Relaxed crystal structures

CuScS2 (P3m1), relaxed in vdW-DF3-opt2:
{"group": "P3m1", "cell": {"a": 3.723, "c": 5.98}, "sites": [["Sc", "1a", 0, 0, 0], ["S", "1b", "1/3", "2/3", 0.2568], ["S", "1c", "2/3", "1/3", 0.775], ["Cu", "1c", "2/3", "1/3", 0.3972]]}

SrCuScS3 (Cmcm), relaxed in vdW-DF3-opt2:
{"group": "Cmcm", "cell": {"a": 3.807, "b": 12.786, "c": 9.663}, "sites": [["Sr", "4c", 0, 0.7484, 0.25], ["Cu", "4c", 0, 0.4699, 0.25], ["Sc", "4a", 0, 0, 0], ["S", "4c", 0, 0.0735, 0.25], ["S", "8f", 0, 0.3658, 0.0564]]}

SrCuScSe3 (Cmcm), relaxed in vdW-DF3-opt2:
{"group": "Cmcm", "cell": {"a": 3.968, "b": 13.297, "c": 10.105}, "sites": [["Sr", "4c", 0, 0.7524, 0.25], ["Cu", "4c", 0, 0.4689, 0.25], ["Sc", "4a", 0, 0, 0], ["Se", "4c", 0, 0.0762, 0.25], ["Se", "8f", 0, 0.3632, 0.0543]]}

BaCuScSe3 (Cmcm), relaxed in vdW-DF3-opt2:
{"group": "Cmcm", "cell": {"a": 4.04, "b": 13.769, "c": 10.176}, "sites": [["Ba", "4c", 0, 0.7487, 0.25], ["Cu", "4c", 0, 0.4664, 0.25], ["Sc", "4a", 0, 0, 0], ["Se", "4c", 0, 0.0671, 0.25], ["Se", "8f", 0, 0.3686, 0.0509]]}

Sr4ScSbS4 (I4/m), relaxed in vdW-DF3-opt2:
{"group": "I4/m", "cell": {"a": 9.5, "c": 5.918}, "sites": [["Sc", "2a", 0, 0, 0], ["Sb", "2b", 0, 0, 0.5], ["Sr", "8h", 0.1902, 0.3939, 0], ["S", "8h", 0.2787, 0.0933, 0]]}

Ca4ScSbSe4 (I4/m), relaxed in vdW-DF3-opt2:
{"group": "I4/m", "cell": {"a": 9.333, "c": 5.854}, "sites": [["Sc", "2a", 0, 0, 0], ["Sb", "2b", 0, 0, 0.5], ["Ca", "8h", 0.1937, 0.3989, 0], ["Se", "8h", 0.2886, 0.0959, 0]]}

LiBaScSe3 (C2/m), relaxed in vdW-DF3-opt2:
{"group": "C2/m", "cell": {"a": 17.349, "b": 4.072, "c": 8.669, "beta": 103.02}, "sites": [["Ba", "4i", 0.139, 0, 0.5676], ["Li", "4i", 0.5083, 0, 0.198], ["Sc", "4i", 0.1644, 0, 0.0776], ["Se", "4i", 0.3273, 0, 0.1289], ["Se", "4i", 0.6699, 0, 0.2878], ["Se", "2a", 0, 0, 0], ["Se", "2d", 0, 0.5, 0.5]]}

BaCuScSe3 (C2/m), relaxed in vdW-DF3-opt2:
{"group": "C2/m", "cell": {"a": 17.613, "b": 4.054, "c": 8.356, "beta": 101.05}, "sites": [["Ba", "4i", 0.1349, 0, 0.5755], ["Cu", "4i", 0.535, 0, 0.2048], ["Sc", "4i", 0.1634, 0, 0.0802], ["Se", "4i", 0.3229, 0, 0.1262], ["Se", "4i", 0.6745, 0, 0.299], ["Se", "2a", 0, 0, 0], ["Se", "2d", 0, 0.5, 0.5]]}

Li3ScTiS5 (Cm), relaxed in vdW-DF3-opt2:
{"group": "Cm", "cell": {"a": 12.18, "b": 3.566, "c": 8.892, "beta": 120.64}, "sites": [["Ti", "2a", 0.997, 0, 0.983], ["Sc", "2a", 0.6016, 0, 0.404], ["Li", "2a", 0.2034, 0, 0.7934], ["Li", "2a", 0.411, 0, 0.6017], ["Li", "2a", 0.802, 0, 0.2113], ["S", "2a", 0.1915, 0, 0.2891], ["S", "2a", 0.4093, 0, 0.0898], ["S", "2a", 0.5988, 0, 0.9139], ["S", "2a", 0.8115, 0, 0.7085], ["S", "2a", 0.005, 0, 0.4982]]}

Na3ScTiS5 (Cm), relaxed in vdW-DF3-opt2:
{"group": "Cm", "cell": {"a": 13.325, "b": 3.635, "c": 9.404, "beta": 122.1}, "sites": [["Ti", "2a", 0.991, 0, 0.983], ["Sc", "2a", 0.6105, 0, 0.4076], ["Na", "2a", 0.2017, 0, 0.8186], ["Na", "2a", 0.4099, 0, 0.5904], ["Na", "2a", 0.8072, 0, 0.2098], ["S", "2a", 0.1848, 0, 0.2934], ["S", "2a", 0.4267, 0, 0.1023], ["S", "2a", 0.5871, 0, 0.9252], ["S", "2a", 0.8177, 0, 0.7235], ["S", "2a", 0.0231, 0, 0.4954]]}

Na3ScZrSe5 (Cm), relaxed in vdW-DF3-opt2:
{"group": "Cm", "cell": {"a": 14.002, "b": 3.901, "c": 9.914, "beta": 121.76}, "sites": [["Zr", "2a", 0.993, 0, 0.988], ["Sc", "2a", 0.6087, 0, 0.4134], ["Na", "2a", 0.2029, 0, 0.8123], ["Na", "2a", 0.4081, 0, 0.5916], ["Na", "2a", 0.8044, 0, 0.2141], ["Se", "2a", 0.184, 0, 0.2982], ["Se", "2a", 0.4206, 0, 0.1084], ["Se", "2a", 0.5935, 0, 0.9202], ["Se", "2a", 0.8092, 0, 0.7097], ["Se", "2a", 0.0192, 0, 0.495]]}
